Relaxed structures: Au2AgZn

In Au2AgZn, every Ag atom was replaced by Mg, Cu, Pd or Cd. Each began in the structure of Au2AgZn, and the atoms and the lattice relaxed within its symmetry.

Au2AgZn (P4/mmm), relaxed in PBEsol (our DFT code):
{"group": "P4/mmm", "cell": {"a": 2.956, "c": 7.343}, "sites": [["Ag", "1a", 0, 0, 0], ["Au", "2h", 0.5, 0.5, 0.2705], ["Zn", "1b", 0, 0, 0.5]]}

Au2AgZn (P4/mmm), relaxed in SOGGA (VASP):
{"group": "P4/mmm", "cell": {"a": 2.934, "c": 7.346}, "sites": [["Ag", "1a", 0, 0, 0], ["Au", "2h", 0.5, 0.5, 0.2694], ["Zn", "1b", 0, 0, 0.5]]}

Au2AgZn (P4/mmm), relaxed in HSE06 (our DFT code):
{"group": "P4/mmm", "cell": {"a": 2.994, "c": 7.464}, "sites": [["Ag", "1a", 0, 0, 0], ["Au", "2h", 0.5, 0.5, 0.2711], ["Zn", "1b", 0, 0, 0.5]]}

Au2AgZn (P4/mmm), relaxed in LDA (SIESTA):
{"group": "P4/mmm", "cell": {"a": 3.014, "c": 6.921}, "sites": [["Ag", "1a", 0, 0, 0], ["Au", "2h", 0.5, 0.5, 0.2702], ["Zn", "1b", 0, 0, 0.5]]}

Au2MgZn (P4/mmm), relaxed in r2SCAN (our DFT code):
{"group": "P4/mmm", "cell": {"a": 3.218, "c": 6.376}, "sites": [["Au", "2h", 0.5, 0.5, 0.2616], ["Mg", "1a", 0, 0, 0], ["Zn", "1b", 0, 0, 0.5]]}

Au2MgZn (P4/mmm), relaxed in PBEsol (our DFT code):
{"group": "P4/mmm", "cell": {"a": 3.202, "c": 6.34}, "sites": [["Au", "2h", 0.5, 0.5, 0.2627], ["Mg", "1a", 0, 0, 0], ["Zn", "1b", 0, 0, 0.5]]}

Au2MgZn (P4/mmm), relaxed in SOGGA (VASP):
{"group": "P4/mmm", "cell": {"a": 3.185, "c": 6.325}, "sites": [["Au", "2h", 0.5, 0.5, 0.2631], ["Mg", "1a", 0, 0, 0], ["Zn", "1b", 0, 0, 0.5]]}

Au2MgZn (P4/mmm), relaxed in HSE06 (our DFT code):
{"group": "P4/mmm", "cell": {"a": 3.255, "c": 6.315}, "sites": [["Au", "2h", 0.5, 0.5, 0.2592], ["Mg", "1a", 0, 0, 0], ["Zn", "1b", 0, 0, 0.5]]}

Au2MgZn (P4/mmm), relaxed in LDA (SIESTA):
{"group": "P4/mmm", "cell": {"a": 3.171, "c": 6.293}, "sites": [["Au", "2h", 0.5, 0.5, 0.2601], ["Mg", "1a", 0, 0, 0], ["Zn", "1b", 0, 0, 0.5]]}

Au2CuZn (P4/mmm), unstable to distortion according to a learned potential, relaxed in r2SCAN (our DFT code):
{"group": "P4/mmm", "cell": {"a": 3.081, "c": 6.334}, "sites": [["Au", "2h", 0.5, 0.5, 0.2462], ["Cu", "1a", 0, 0, 0], ["Zn", "1b", 0, 0, 0.5]]}

Au2CuZn (P4/mmm), unstable to distortion according to a learned potential, relaxed in PBEsol (our DFT code):
{"group": "P4/mmm", "cell": {"a": 3.05, "c": 6.331}, "sites": [["Au", "2h", 0.5, 0.5, 0.2457], ["Cu", "1a", 0, 0, 0], ["Zn", "1b", 0, 0, 0.5]]}

Au2CuZn (P4/mmm), unstable to distortion according to a learned potential, relaxed in SOGGA (VASP):
{"group": "P4/mmm", "cell": {"a": 3.036, "c": 6.306}, "sites": [["Au", "2h", 0.5, 0.5, 0.2455], ["Cu", "1a", 0, 0, 0], ["Zn", "1b", 0, 0, 0.5]]}

Au2CuZn (P4/mmm), unstable to distortion according to a learned potential, relaxed in LDA (SIESTA):
{"group": "P4/mmm", "cell": {"a": 3.078, "c": 6.077}, "sites": [["Au", "2h", 0.5, 0.5, 0.2458], ["Cu", "1a", 0, 0, 0], ["Zn", "1b", 0, 0, 0.5]]}

Au2PdZn (P4/mmm), relaxed in PBEsol (our DFT code):
{"group": "P4/mmm", "cell": {"a": 2.948, "c": 7.099}, "sites": [["Au", "2h", 0.5, 0.5, 0.2628], ["Pd", "1a", 0, 0, 0], ["Zn", "1b", 0, 0, 0.5]]}

Au2PdZn (P4/mmm), relaxed in SOGGA (VASP):
{"group": "P4/mmm", "cell": {"a": 2.922, "c": 7.126}, "sites": [["Au", "2h", 0.5, 0.5, 0.262], ["Pd", "1a", 0, 0, 0], ["Zn", "1b", 0, 0, 0.5]]}

Au2PdZn (P4/mmm), relaxed in HSE06 (our DFT code):
{"group": "P4/mmm", "cell": {"a": 3.054, "c": 6.841}, "sites": [["Au", "2h", 0.5, 0.5, 0.2625], ["Pd", "1a", 0, 0, 0], ["Zn", "1b", 0, 0, 0.5]]}

Au2PdZn (P4/mmm), relaxed in LDA (SIESTA):
{"group": "P4/mmm", "cell": {"a": 3.01, "c": 6.644}, "sites": [["Au", "2h", 0.5, 0.5, 0.2605], ["Pd", "1a", 0, 0, 0], ["Zn", "1b", 0, 0, 0.5]]}

Au2CdZn (P4/mmm), relaxed in r2SCAN (our DFT code):
{"group": "P4/mmm", "cell": {"a": 3.146, "c": 6.941}, "sites": [["Au", "2h", 0.5, 0.5, 0.2784], ["Cd", "1a", 0, 0, 0], ["Zn", "1b", 0, 0, 0.5]]}

Au2CdZn (P4/mmm), relaxed in SOGGA (VASP):
{"group": "P4/mmm", "cell": {"a": 3.103, "c": 6.875}, "sites": [["Au", "2h", 0.5, 0.5, 0.2779], ["Cd", "1a", 0, 0, 0], ["Zn", "1b", 0, 0, 0.5]]}

Au2CdZn (P4/mmm), relaxed in HSE06 (our DFT code):
{"group": "P4/mmm", "cell": {"a": 3.177, "c": 6.903}, "sites": [["Au", "2h", 0.5, 0.5, 0.2774], ["Cd", "1a", 0, 0, 0], ["Zn", "1b", 0, 0, 0.5]]}

Au2CdZn (P4/mmm), relaxed in LDA (SIESTA):
{"group": "P4/mmm", "cell": {"a": 3.104, "c": 6.779}, "sites": [["Au", "2h", 0.5, 0.5, 0.2754], ["Cd", "1a", 0, 0, 0], ["Zn", "1b", 0, 0, 0.5]]}

Au2MgZn (P4/mmm), held on the lattice of Au2AgZn, relaxed in r2SCAN (our DFT code):
{"group": "P4/mmm", "cell": {"a": 2.987, "c": 7.399}, "sites": [["Au", "2h", 0.5, 0.5, 0.2609], ["Mg", "1a", 0, 0, 0], ["Zn", "1b", 0, 0, 0.5]]}

Au2MgZn (P4/mmm), held on the lattice of Au2AgZn, relaxed in PBEsol (our DFT code):
{"group": "P4/mmm", "cell": {"a": 2.956, "c": 7.345}, "sites": [["Au", "2h", 0.5, 0.5, 0.2615], ["Mg", "1a", 0, 0, 0], ["Zn", "1b", 0, 0, 0.5]]}

Au2MgZn (P4/mmm), held on the lattice of Au2AgZn, relaxed in SOGGA (VASP):
{"group": "P4/mmm", "cell": {"a": 2.933, "c": 7.352}, "sites": [["Au", "2h", 0.5, 0.5, 0.2618], ["Mg", "1a", 0, 0, 0], ["Zn", "1b", 0, 0, 0.5]]}

Au2MgZn (P4/mmm), held on the lattice of Au2AgZn, relaxed in HSE06 (our DFT code):
{"group": "P4/mmm", "cell": {"a": 2.994, "c": 7.464}, "sites": [["Au", "2h", 0.5, 0.5, 0.2591], ["Mg", "1a", 0, 0, 0], ["Zn", "1b", 0, 0, 0.5]]}

Au2MgZn (P4/mmm), held on the lattice of Au2AgZn, relaxed in LDA (SIESTA) (doubtful: it relaxed to a cell whose proportions differ from the given one's by over 8%):
{"group": "P4/mmm", "cell": {"a": 3.017, "c": 6.911}, "sites": [["Au", "2h", 0.5, 0.5, 0.2626], ["Mg", "1a", 0, 0, 0], ["Zn", "1b", 0, 0, 0.5]]}
